Relaxed structures from a DFT study of an O vacancy near the interface of amorphous Al2O3 on amorphous InGaZnO4

They can include metastable forms and reference structures, such as a clean host or a free molecule. Learned potentials proposed many of the starting structures, and made any amorphous part.

A periodic cell (Al104Ga40In40O315Zn40, charge +1, net moment 1 μB), relaxed in HSE06:
539
Lattice="11 11 0 -11 11 0 0 0 25.6374" pbc="T T T"
O -3.431 9.467 0.213
O 7.57 9.466 0.232
O 0.256 9.904 0.213
O 0.255 20.89 0.219
Ga -2.706 3.755 0.304
Ga -2.699 14.749 0.309
In 2.555 3.947 0.532
In 2.58 14.952 0.475
O -5.311 7.192 0.64
O 5.669 7.176 0.598
Zn -4.095 11.227 0.656
Zn 6.919 11.237 0.659
Zn -7.458 11.547 0.678
Zn 3.535 11.549 0.667
In -1.6 9.071 1.041
In -1.597 20.064 1.047
O -2.025 5.324 1.08
In -7.431 7.514 1.068
In 3.562 7.52 1.055
O 1.383 7.71 1.102
Ga -5.333 16.301 1.088
O -2.034 16.325 1.078
Ga 5.68 16.307 1.065
In -0.055 17.119 1.144
O 1.38 18.697 1.113
In -0.055 6.132 1.155
O -5.175 14.221 1.183
O 5.829 14.219 1.164
O 3.817 5.399 1.296
O 3.828 16.394 1.276
O -1.935 2.678 1.609
Zn -0.027 2.872 1.615
O -7.668 9.805 1.583
O 3.332 9.806 1.57
O 3.047 13.213 1.629
O -1.913 13.677 1.607
Zn -0.003 13.877 1.607
O 0.375 0.943 1.717
O 0.386 11.946 1.712
O -7.953 13.201 1.655
Zn -9.546 9.635 1.814
Zn 1.453 9.649 1.81
O 0.911 4.458 2.187
O 0.919 15.469 2.171
O -5.204 11.285 2.316
O 5.808 11.285 2.321
O -1.347 7.531 2.513
O -2.203 10.561 2.47
O 8.798 10.556 2.477
O -1.347 18.525 2.515
Ga -5.198 13.102 2.575
Ga 5.806 13.107 2.562
O -4.628 5.564 2.851
Zn -2.567 5.797 2.933
O -4.632 16.573 2.859
Zn -2.565 16.801 2.936
O -6.716 7.696 3.072
O 4.291 7.704 3.059
Ga -0.637 11.285 3.073
Ga 10.363 11.278 3.083
Ga 2.842 13.021 3.429
Zn -2.15 2.855 3.52
O 0.405 9.718 3.48
In -6.74 9.872 3.466
In 4.264 9.878 3.454
Ga -8.158 13.014 3.453
Zn -2.146 13.853 3.515
O 0.408 20.714 3.484
O 1.062 6.707 3.691
O 1.067 17.707 3.704
O -3.834 13.043 3.809
O 7.159 13.051 3.812
Ga -0.255 7.97 3.942
O -6.401 13.661 3.891
O 4.597 13.662 3.875
Ga -0.252 18.965 3.943
Ga 1.348 4.867 3.972
Zn -6.008 15.674 3.99
Zn 4.995 15.67 3.974
Ga 1.353 15.866 3.96
In -3.626 10.904 4.124
In 7.372 10.906 4.122
O -8.099 11.341 4.139
O 2.898 11.344 4.115
O -1.699 4.548 4.261
Zn 2.88 7.113 4.252
In -4.994 7.326 4.28
In 6.006 7.333 4.285
O -1.7 15.547 4.256
Zn 2.882 18.108 4.276
O 1.64 3.005 4.378
O -4.98 9.384 4.401
O 6.016 9.388 4.406
O 1.633 14.002 4.355
O -0.887 1.45 4.475
O -0.886 12.448 4.472
O 3.207 5.18 4.569
O 3.212 16.172 4.563
O -3.115 6.9 4.995
Zn -9.399 10.169 5.035
Zn 1.604 10.178 5.027
O -3.113 17.901 4.996
O -8.033 8.825 5.129
O 2.963 8.824 5.118
O -2.261 10.069 5.492
O 8.742 10.069 5.49
Ga -5.305 13.403 5.513
Ga 5.7 13.405 5.499
O -4.831 15.204 5.527
O 6.168 15.207 5.52
Zn 0.128 2.962 5.683
O -0.383 8.113 5.734
Zn 0.132 13.961 5.673
O -0.376 19.115 5.735
O 0.854 4.918 5.891
In -2.763 5.008 5.949
O -4.435 11.874 5.936
O 6.569 11.876 5.933
O 0.86 15.913 5.886
In -2.757 16.008 5.947
O -5.949 6.846 6.121
O 5.051 6.843 6.12
In 2.783 4.047 6.388
In 2.789 15.044 6.378
In -1.233 11.538 6.468
In 9.766 11.539 6.471
In -2.361 8.228 6.553
O -6.868 13.33 6.596
O 4.139 13.33 6.585
In -2.352 19.23 6.553
Zn 0.27 6.551 6.72
O -10.182 10.744 6.727
O 0.815 10.74 6.721
Zn 0.281 17.549 6.715
In -7.13 8.307 6.934
In 3.86 8.303 6.924
O -1.269 2.596 7.03
O -1.263 13.595 7.027
Zn -8.266 11.948 7.124
Zn 2.743 11.949 7.114
O 1.49 2.544 7.2
O 1.496 13.537 7.186
O -6.852 10.404 7.301
O 4.145 10.401 7.289
Zn -5.369 5.405 7.38
O -1.62 6.317 7.364
Zn -5.365 16.402 7.376
O -1.611 17.315 7.358
O 1.723 7.709 7.613
O 1.73 18.71 7.614
In -4.629 10.822 7.668
In 6.37 10.82 7.66
O -3.575 4.437 7.779
O -3.941 8.82 7.806
O 7.061 8.819 7.799
O -3.567 15.435 7.777
Ga 0.82 9.323 7.926
Ga 0.823 20.323 7.927
O 3.994 4.506 8.01
O 3.993 15.504 8.004
O -2.556 11.423 8.137
O 8.441 11.422 8.137
In -2.906 13.556 8.489
In 8.086 13.556 8.49
O 6.086 12.887 8.648
Ga -6.58 13.724 8.559
Ga 4.422 13.727 8.553
O -0.86 9.076 8.673
O -4.91 12.893 8.652
O -0.862 20.072 8.662
In 0.245 3.023 8.827
In 0.257 14.021 8.816
Zn -2.454 5.519 9.007
O -6.8 8.339 9.03
O 4.195 8.335 9.018
Zn -2.44 16.516 8.999
O -7.662 12.179 9.131
O 3.34 12.179 9.124
Ga -7.111 10.236 9.193
Ga 3.887 10.233 9.18
O -5.077 6.123 9.277
O 5.924 6.121 9.269
O -9.021 9.784 9.358
O 1.98 9.785 9.354
O -0.029 1.106 9.584
O -1.576 3.788 9.622
Zn 2.261 7.614 9.576
In -4.701 8.149 9.644
In 6.295 8.146 9.63
O -0.028 12.113 9.591
O -1.562 14.788 9.616
Zn 2.266 18.619 9.578
O -5.294 10.389 9.786
O 5.7 10.381 9.777
O 1.685 3.91 10.004
In -1.62 10.91 9.961
In 9.376 10.911 9.962
O 1.698 14.903 9.997
O -2.665 7.061 10.231
Ga -1.009 7.912 10.165
Zn -9.327 11.518 10.175
Zn 1.676 11.52 10.168
O -2.664 18.053 10.221
Ga -1.008 18.907 10.152
Ga 4.704 5.301 10.355
O 0.5 6.944 10.408
O -6.47 14.443 10.371
O 4.539 14.444 10.368
Ga 4.711 16.303 10.372
O 0.501 17.941 10.397
Zn 6.141 12.232 10.547
Zn -4.851 12.242 10.552
O -2.898 12.48 10.588
O 8.092 12.475 10.587
O 3.226 6.439 10.764
O 3.227 17.445 10.771
Ga 2.878 3.03 11.177
Ga 2.888 14.023 11.176
O -1.244 9.382 11.327
O -1.252 20.373 11.316
In 1.231 5.351 11.593
In 1.253 16.355 11.579
In -1.826 2.835 11.71
O -8.812 12.438 11.744
O 2.197 12.43 11.742
In -1.798 13.839 11.695
O -7.609 9.385 11.872
O 3.384 9.361 11.876
Zn -3.454 17.253 11.949
O -5.548 5.946 12.03
O 5.454 5.938 12.018
Zn -3.451 6.271 11.975
Ga -6.767 7.534 11.996
Ga 4.232 7.523 11.987
O -5.102 8.499 11.962
O 5.899 8.49 11.951
O -0.069 3.722 12.173
O -5.716 12.232 12.247
O 5.277 12.213 12.243
O -0.047 14.729 12.166
O -2.867 4.518 12.409
Zn -5.99 10.347 12.422
Zn 4.996 10.333 12.42
O -2.851 15.512 12.407
O 2.852 4.271 12.503
O 2.87 15.27 12.496
O -0.844 1.147 12.832
O -0.836 12.156 12.84
Ga 0.978 1.312 13.112
Ga -1.201 8.924 13.12
Ga 0.99 12.294 13.112
Ga -1.195 19.913 13.104
O -2.699 7.752 13.219
O -2.69 18.727 13.215
Zn 4.357 4.911 13.431
O 0.551 8.262 13.45
Ga -8.704 9.138 13.354
Ga 2.286 9.107 13.355
Zn 4.373 15.902 13.439
O 0.565 19.275 13.431
O 3.284 7.341 13.526
O 3.275 18.371 13.53
O 0.616 5.59 13.672
Ga 6.702 8.427 13.745
Ga 5.955 13.042 13.697
Ga -5.046 13.06 13.705
O 0.656 16.591 13.664
Ga -4.305 8.443 13.771
O -3.195 13.202 13.835
O 7.805 13.195 13.811
Al -0.005 3.993 13.919
O 1.54 10.754 13.947
Al 0.036 14.992 13.91
O -9.466 10.775 13.951
O 5.887 14.84 14.021
O -5.107 14.868 14.02
Al -3.234 4.067 14.074
O -4.738 10.194 14.082
O 6.257 10.168 14.076
Al -3.211 15.057 14.07
O 1.048 13.628 14.35
O 1.019 2.638 14.359
O -1.499 9.924 14.611
O 9.49 9.918 14.587
Al 0.649 6.962 14.676
Al 0.699 17.974 14.652
In -1.683 12.046 14.805
In 9.31 12.049 14.8
O -1.485 14.88 14.846
O -1.523 3.874 14.854
O -3.527 5.586 15.05
O -7.892 9.241 15.13
O 3.113 9.213 15.123
O -3.495 16.55 15.081
O -5.25 7.625 15.231
O 5.785 7.578 15.225
Al -7.328 7.522 15.339
Al 3.644 7.491 15.337
O 4.142 5.695 15.365
O 5.337 12.445 15.378
O -5.68 12.46 15.377
O 4.156 16.708 15.352
O -0.796 7.22 15.63
O -0.757 18.23 15.597
Al -9.049 10.449 15.689
Al 1.959 10.426 15.686
Al -4.805 10.944 15.678
Al 6.197 10.924 15.668
Al -5.152 5.692 15.847
O 1.983 6.758 15.766
Al -5.154 16.663 15.813
O 2.006 17.77 15.772
O 3.072 3.41 15.867
O 3.106 14.406 15.856
Al -2.301 17.472 16.044
Al -1.151 19.962 16.041
Al 1.388 2.541 16.122
Al 2.484 5.053 16.14
Al -2.363 6.484 16.085
Al -1.158 8.959 16.073
Al 1.439 13.533 16.108
Al 2.522 16.06 16.121
O -3.168 11.323 16.232
O 7.836 11.282 16.228
O -8.762 12.019 16.326
O 2.266 11.998 16.311
O -0.475 1.878 16.419
O 0.701 4.269 16.401
O -2.802 8.246 16.385
O 0.479 9.645 16.396
O -0.442 12.873 16.423
Al 4.622 13.749 16.429
Al -6.403 13.759 16.421
O 0.744 15.265 16.382
O -2.778 19.209 16.378
O 0.461 20.673 16.399
Al -1.163 3.571 16.683
Al -1.107 14.571 16.66
O 5.54 9.738 16.779
O -5.458 9.776 16.809
O -5.231 15.085 16.765
O 5.76 15.098 16.786
Al -4.487 8.23 16.941
Al 6.524 8.207 16.888
O -2.088 5.124 17.216
O -2.884 13.822 17.237
O 8.074 13.782 17.232
O -2.017 16.139 17.218
O -7.013 7.695 17.302
O 3.988 7.658 17.3
O -4.346 6.405 17.372
O -4.317 17.35 17.4
Al -3.712 4.288 17.638
Al -3.689 15.337 17.589
O 2.737 10.149 17.692
O -8.276 10.182 17.705
Al 4.207 9.307 17.841
Al 7.909 12.133 17.775
Al -3.079 12.167 17.779
O 2.589 5.223 17.905
Al -6.802 9.342 17.855
O -6.704 12.943 17.937
O 4.315 12.914 17.938
O 2.647 16.227 17.886
O 1.521 2.539 18.122
Al 0.994 9.56 18.108
O 1.572 13.528 18.101
Al 0.984 20.586 18.106
Al 2.657 12.031 18.154
Al -8.365 12.065 18.165
Al 2.771 17.898 18.344
Al 2.772 6.881 18.361
O -0.724 3.48 18.535
Al 1.106 4.323 18.494
O -0.651 14.484 18.508
Al 1.201 15.305 18.491
O 1.401 7.933 18.605
O -0.803 9.076 18.571
O 6.492 11.52 18.648
O 1.4 18.959 18.576
O -0.815 20.056 18.59
Al -0.115 1.79 18.726
O -4.273 8.508 18.726
O 6.751 8.522 18.676
O -4.498 11.574 18.656
O -1.652 11.807 18.747
Al -0.078 12.775 18.684
O 9.329 11.793 18.759
O 0.181 16.764 18.846
O 0.085 5.749 18.857
O -10.153 11.184 18.881
O 0.876 11.179 18.854
Al -1.402 16.027 19.15
Al -3.785 17.879 19.116
Al -1.557 5.037 19.222
Al -3.81 6.788 19.151
O -3.56 4.728 19.341
O -2.076 6.823 19.34
Al -0.32 7.423 19.277
O -2.076 17.733 19.325
Al -0.27 18.432 19.271
Al -5.871 12.543 19.468
Al 5.12 12.486 19.484
O 4.568 9.314 19.626
O -6.447 9.385 19.641
Al -1.513 10.296 19.653
Al 9.487 10.288 19.665
Al -4.619 9.991 19.795
Al 6.383 9.976 19.777
O 3.361 11.842 19.889
O -7.65 11.903 19.894
O 3.521 6.71 19.968
O 3.473 17.768 19.961
O 1.817 4.263 20.312
O 6.022 6.253 20.271
O 1.86 15.256 20.297
O -5.043 6.4 20.374
O -4.988 13.894 20.438
O 0.417 1.888 20.509
O 7.992 10.148 20.501
O -3.005 10.185 20.504
O 0.449 12.895 20.471
O 5.98 13.779 20.466
Al 4.871 7.723 20.744
Al 0.966 11.183 20.738
Al -6.15 7.779 20.756
O 2.048 9.74 20.849
Al -10.052 11.174 20.759
Al 6.144 15.617 20.788
O -8.938 9.753 20.862
Al -7.257 10.485 20.944
O 5.581 11.312 20.884
O -5.413 11.421 20.882
O -1.29 15.694 20.898
O -1.244 4.702 20.952
Al 2.875 5.474 21.039
O 0.08 7.466 21.002
Al 3.748 10.416 20.957
Al -5.055 15.614 21.007
Al 2.943 16.469 21.024
O 0.096 18.453 20.995
O -0.568 10.363 21.093
O -0.577 21.343 21.109
O 6.255 8.682 21.416
Al 1.302 14.024 21.439
Al 1.275 3.028 21.457
O -4.815 8.827 21.46
O 4.366 15.56 21.617
O 4.266 4.562 21.704
Al 0.033 5.781 21.813
Al 1.629 8.177 21.77
Al 6.598 12.644 21.82
Al -4.408 12.686 21.831
Al 0.05 16.765 21.794
Al 1.664 19.155 21.775
O -7.391 8.248 22.016
O 3.639 8.288 21.98
O 1.812 6.313 22.149
Al -3.412 9.642 22.133
Al 7.585 9.594 22.126
O 1.821 17.267 22.134
O -3.831 4.841 22.309
O 8.254 13.334 22.255
O -2.754 13.362 22.251
O -3.854 15.854 22.343
Al -2.148 4.196 22.395
Al -2.149 15.21 22.382
O 0.992 11.442 22.546
O -8.362 13.435 22.51
O 2.669 13.464 22.491
O 0.452 4.011 22.64
O -10.021 11.411 22.569
O 0.407 14.987 22.598
O -7.136 10.947 22.747
O 3.856 10.94 22.752
Al -0.41 10.237 22.879
Al 4.137 14.357 22.899
Al -0.413 21.209 22.893
O -1.959 9.082 22.993
O 9.042 9.057 22.995
O -4.02 11.126 23.009
O 6.979 11.078 22.993
Al -6.937 14.337 22.976
O -1.25 16.928 23.047
O -1.235 5.941 23.087
O -5.418 13.443 23.115
O 5.592 13.368 23.122
O 0.741 8.844 23.269
Al -8.555 11.827 23.314
Al 2.457 11.859 23.299
O 0.743 19.812 23.271
O 5.041 6.463 23.512
O -5.974 6.445 23.597
Al -6.859 7.908 23.637
Al 4.147 7.926 23.612
Al -4.429 5.757 23.711
Al -5.659 10.829 23.728
Al 5.34 10.848 23.726
Al -1.733 7.464 23.758
Al -4.428 16.773 23.759
Al -1.724 18.446 23.758
Al -2.31 12.734 23.867
Al 8.702 12.726 23.872
O -1.69 3.54 24.194
O -3.429 7.163 24.185
O -5.645 9.129 24.243
O 5.367 9.133 24.224
O -1.026 11.534 24.172
O 9.973 11.515 24.189
O -1.697 14.55 24.193
O -3.416 18.161 24.214
Al 0.097 3.925 24.327
Al 0.094 14.915 24.303
O 2.827 8.042 24.74
O -6.972 14.458 24.721
O 4.056 14.473 24.665
O 2.824 19.044 24.765
Al 1.033 8.386 25
O -8.864 11.521 24.975
O 2.137 11.534 24.957
Al 5.705 13.64 25.016
Al -5.295 13.655 25.032
Al 1.035 19.372 25.008
O -4.311 4.612 25.102
O -4.333 15.609 25.12
O 0.99 5.121 25.23
O -0.744 7.657 25.222
Al -4.451 8.217 25.187
Al 6.551 8.232 25.191
O -5.814 11.819 25.206
O 5.189 11.809 25.221
O -3.51 12.972 25.174
O 7.494 12.956 25.17
O 0.988 16.117 25.199
O -0.74 18.638 25.221
O 0.559 2.555 25.326
O 0.561 13.557 25.311
Al 0.422 0.727 25.491
Al 0.426 11.734 25.48
